Relaxed crystal structures

Nb2PdSn2 (P63/mmc), relaxed in r2SCAN:
{"group": "P6_3/mmc", "cell": {"a": 3.275, "c": 21.278}, "sites": [["Nb", "4f", "1/3", "2/3", 0.046], ["Pd", "2c", "1/3", "2/3", 0.25], ["Sn", "4f", "1/3", "2/3", 0.6559]]}

Nb2PdSn2 (I4/mmm), relaxed in r2SCAN:
{"group": "I4/mmm", "cell": {"a": 3.506, "c": 15.359}, "sites": [["Pd", "2a", 0, 0, 0], ["Nb", "4e", 0, 0, 0.206], ["Sn", "4e", 0, 0, 0.3988]]}

Nb2PdSn2 (Pnma), relaxed in r2SCAN:
{"group": "Pnma", "cell": {"a": 7.29, "b": 5.625, "c": 9.668}, "sites": [["Nb", "8d", 0.1666, -0.0038, 0.0758], ["Pd", "4c", 0.8528, 0.25, 0.1901], ["Sn", "4c", 0.523, 0.25, 0.0637], ["Sn", "4c", 0.6573, 0.25, 0.6959]]}

PdSn (P213), no spin, relaxed in r2SCAN:
{"group": "P2_13", "cell": {"a": 5.31}, "sites": [["Pd", "4a", 0.1524, 0.1524, 0.1524], ["Sn", "4a", 0.8414, 0.8414, 0.8414]]}

Nb2PdSn2 (Imma), relaxed in r2SCAN:
{"group": "Imma", "cell": {"a": 5.393, "b": 29.543, "c": 7.424}, "sites": [["Sn", "4a", 0, 0, 0], ["Nb", "8h", 0, 0.031, 0.3671], ["Nb", "8g", 0.25, 0.9368, 0.25], ["Nb", "8h", 0, 0.0952, 0.113], ["Sn", "8h", 0, 0.1225, 0.4912], ["Pd", "8g", 0.25, 0.1793, 0.25], ["Sn", "8h", 0, 0.1803, 0.9109], ["Pd", "4d", 0.25, 0.25, 0.75], ["Sn", "4e", 0, 0.25, 0.4084]]}

Nb2PdSn2 (Imma), relaxed in r2SCAN:
{"group": "Imma", "cell": {"a": 5.431, "b": 48.32, "c": 7.483}, "sites": [["Sn", "4a", 0, 0, 0], ["Nb", "8h", 0, 0.0176, 0.371], ["Nb", "8g", 0.25, 0.9618, 0.25], ["Nb", "8h", 0, 0.0593, 0.1211], ["Sn", "8h", 0, 0.0737, 0.5037], ["Nb", "8h", 0, 0.099, 0.8797], ["Nb", "8g", 0.25, 0.1131, 0.25], ["Sn", "8h", 0, 0.1331, 0.5635], ["Sn", "8h", 0, 0.1639, 0.0877], ["Pd", "8g", 0.25, 0.8291, 0.25], ["Pd", "8g", 0.25, 0.2078, 0.25], ["Sn", "8h", 0, 0.2101, 0.5658], ["Pd", "4d", 0.25, 0.25, 0.75], ["Sn", "4e", 0, 0.25, 0.078]]}

Nb2PdSn2 (Pmna), relaxed in r2SCAN:
{"group": "Pmna", "cell": {"a": 5.43, "b": 39.161, "c": 7.422}, "sites": [["Nb", "4g", 0.25, 0.0476, 0.25], ["Nb", "4g", 0.25, 0.2354, 0.25], ["Nb", "4g", 0.25, 0.8577, 0.25], ["Nb", "4h", 0, 0.0229, 0.621], ["Nb", "4h", 0, 0.0722, 0.8767], ["Nb", "4h", 0, 0.1172, 0.1257], ["Nb", "4h", 0, 0.1684, 0.3802], ["Nb", "4h", 0, 0.2178, 0.6189], ["Pd", "4g", 0.25, 0.3526, 0.25], ["Pd", "4g", 0.25, 0.4601, 0.25], ["Pd", "4g", 0.25, 0.5947, 0.25], ["Pd", "4g", 0.25, 0.6923, 0.25], ["Sn", "2a", 0, 0, 0], ["Sn", "2c", 0.5, 0.5, 0], ["Sn", "4h", 0, 0.0952, 0.5001], ["Sn", "4h", 0, 0.1866, 0.9959], ["Sn", "4h", 0, 0.2603, 0.9346], ["Sn", "4h", 0, 0.2981, 0.4108], ["Sn", "4h", 0, 0.3562, 0.9332], ["Sn", "4h", 0, 0.4056, 0.4161], ["Sn", "4h", 0, 0.4558, 0.9245]]}

Pd3Sn4 (Ibam), no spin, relaxed in r2SCAN:
{"group": "Ibam", "cell": {"a": 15.241, "b": 6.663, "c": 5.623}, "sites": [["Pd", "4a", 0, 0, 0.25], ["Pd", "8f", 0.3002, 0, 0.25], ["Sn", "8j", 0.0641, 0.667, 0], ["Sn", "8j", 0.1603, 0.1517, 0]]}

Nb2PdSn2 (Pbcm), relaxed in r2SCAN:
{"group": "Pbcm", "cell": {"a": 38.431, "b": 7.524, "c": 5.415}, "sites": [["Sn", "4d", 0.0147, 0.5625, 0.25], ["Nb", "4c", 0.0412, 0.25, 0], ["Nb", "4d", 0.0564, 0.8763, 0.25], ["Sn", "4d", 0.0902, 0.5016, 0.25], ["Nb", "4d", 0.1081, 0.1216, 0.25], ["Nb", "4c", 0.8664, 0.25, 0], ["Nb", "4d", 0.1602, 0.3688, 0.25], ["Sn", "4d", 0.1818, 0.0015, 0.25], ["Nb", "4d", 0.2057, 0.6334, 0.25], ["Nb", "4c", 0.2314, 0.25, 0], ["Nb", "4d", 0.2543, 0.8832, 0.25], ["Sn", "4d", 0.2758, 0.5128, 0.25], ["Pd", "4c", 0.6803, 0.25, 0], ["Sn", "4d", 0.3173, 0.0908, 0.25], ["Pd", "4c", 0.3703, 0.25, 0], ["Sn", "4d", 0.3721, 0.5746, 0.25], ["Pd", "4c", 0.5764, 0.25, 0], ["Sn", "4d", 0.4225, 0.0735, 0.25], ["Pd", "4c", 0.475, 0.25, 0], ["Sn", "4d", 0.4744, 0.5664, 0.25]]}

Nb2PdSn2 (Pma2), relaxed in r2SCAN:
{"group": "Pma2", "cell": {"a": 5.429, "b": 7.453, "c": 38.647}, "sites": [["Sn", "2c", 0.25, 0.341, 0.0146], ["Nb", "2a", 0, 0, 0.0403], ["Nb", "2c", 0.25, 0.6272, 0.0615], ["Sn", "2c", 0.25, 0.2474, 0.0903], ["Nb", "2c", 0.25, 0.8704, 0.1094], ["Nb", "2b", 0, 0.5, 0.1346], ["Nb", "2c", 0.25, 0.1221, 0.1612], ["Sn", "2c", 0.25, 0.7482, 0.183], ["Nb", "2c", 0.25, 0.3733, 0.2062], ["Nb", "2a", 0, 0, 0.231], ["Nb", "2c", 0.25, 0.6278, 0.2562], ["Sn", "2c", 0.25, 0.2491, 0.2794], ["Nb", "2c", 0.25, 0.8722, 0.3027], ["Nb", "2b", 0, 0.5, 0.327], ["Nb", "2c", 0.25, 0.1254, 0.3524], ["Sn", "2c", 0.25, 0.7513, 0.3753], ["Nb", "2c", 0.25, 0.3809, 0.3997], ["Nb", "2a", 0, 0, 0.4238], ["Nb", "2c", 0.25, 0.6338, 0.4476], ["Sn", "2c", 0.25, 0.2596, 0.4694], ["Pd", "2b", 0, 0.5, 0.5127], ["Sn", "2c", 0.25, 0.84, 0.5109], ["Pd", "2a", 0, 0, 0.5635], ["Sn", "2c", 0.25, 0.3285, 0.5654], ["Pd", "2b", 0, 0.5, 0.6176], ["Sn", "2c", 0.25, 0.8248, 0.6156], ["Pd", "2a", 0, 0, 0.6678], ["Sn", "2c", 0.25, 0.3182, 0.6684], ["Pd", "2b", 0, 0.5, 0.7191], ["Sn", "2c", 0.25, 0.8212, 0.7191], ["Pd", "2a", 0, 0, 0.7706], ["Sn", "2c", 0.25, 0.3261, 0.7716], ["Pd", "2b", 0, 0.5, 0.8241], ["Sn", "2c", 0.25, 0.8188, 0.8207], ["Pd", "2a", 0, 0, 0.871], ["Sn", "2c", 0.25, 0.349, 0.8797], ["Sn", "2c", 0.25, 0.7979, 0.9144], ["Nb", "2c", 0.25, 0.1393, 0.9518], ["Nb", "2b", 0, 0.5, 0.9455], ["Sn", "2c", 0.25, 0.7896, 0.9882]]}

Nb2PdSn2 (C2/m), relaxed in r2SCAN:
{"group": "C2/m", "cell": {"a": 15.256, "b": 4.469, "c": 8.838, "beta": 100.05}, "sites": [["Nb", "4i", 0.0523, 0, 0.6537], ["Nb", "4i", 0.1233, 0, 0.3094], ["Nb", "4i", 0.4023, 0, 0.5095], ["Pd", "2a", 0, 0, 0], ["Pd", "4i", 0.3124, 0, 0.2062], ["Sn", "4i", 0.172, 0, 0.9768], ["Sn", "4i", 0.2363, 0, 0.6346], ["Sn", "4i", 0.5003, 0, 0.8176]]}

Nb2PdSn2 (C2/m), relaxed in PBEsol:
{"group": "C2/m", "cell": {"a": 15.164, "b": 4.425, "c": 8.774, "beta": 100.13}, "sites": [["Nb", "4i", 0.0524, 0, 0.6532], ["Nb", "4i", 0.1237, 0, 0.31], ["Nb", "4i", 0.4025, 0, 0.5094], ["Pd", "2a", 0, 0, 0], ["Pd", "4i", 0.3136, 0, 0.2071], ["Sn", "4i", 0.1719, 0, 0.9789], ["Sn", "4i", 0.237, 0, 0.6355], ["Sn", "4i", 0.4994, 0, 0.8182]]}

Nb2PdSn2 (Pbcm), relaxed in PBEsol:
{"group": "Pbcm", "cell": {"a": 38.222, "b": 7.452, "c": 5.373}, "sites": [["Sn", "4d", 0.0145, 0.5635, 0.25], ["Nb", "4c", 0.0414, 0.25, 0], ["Nb", "4d", 0.0569, 0.8771, 0.25], ["Sn", "4d", 0.0901, 0.5017, 0.25], ["Nb", "4d", 0.1082, 0.1213, 0.25], ["Nb", "4c", 0.8665, 0.25, 0], ["Nb", "4d", 0.16, 0.3688, 0.25], ["Sn", "4d", 0.1816, 0.0007, 0.25], ["Nb", "4d", 0.2056, 0.6321, 0.25], ["Nb", "4c", 0.2308, 0.25, 0], ["Nb", "4d", 0.2538, 0.8822, 0.25], ["Sn", "4d", 0.2757, 0.5096, 0.25], ["Pd", "4c", 0.6813, 0.25, 0], ["Sn", "4d", 0.3167, 0.0932, 0.25], ["Pd", "4c", 0.37, 0.25, 0], ["Sn", "4d", 0.3714, 0.5758, 0.25], ["Pd", "4c", 0.5767, 0.25, 0], ["Sn", "4d", 0.4223, 0.0741, 0.25], ["Pd", "4c", 0.4748, 0.25, 0], ["Sn", "4d", 0.4743, 0.5679, 0.25]]}
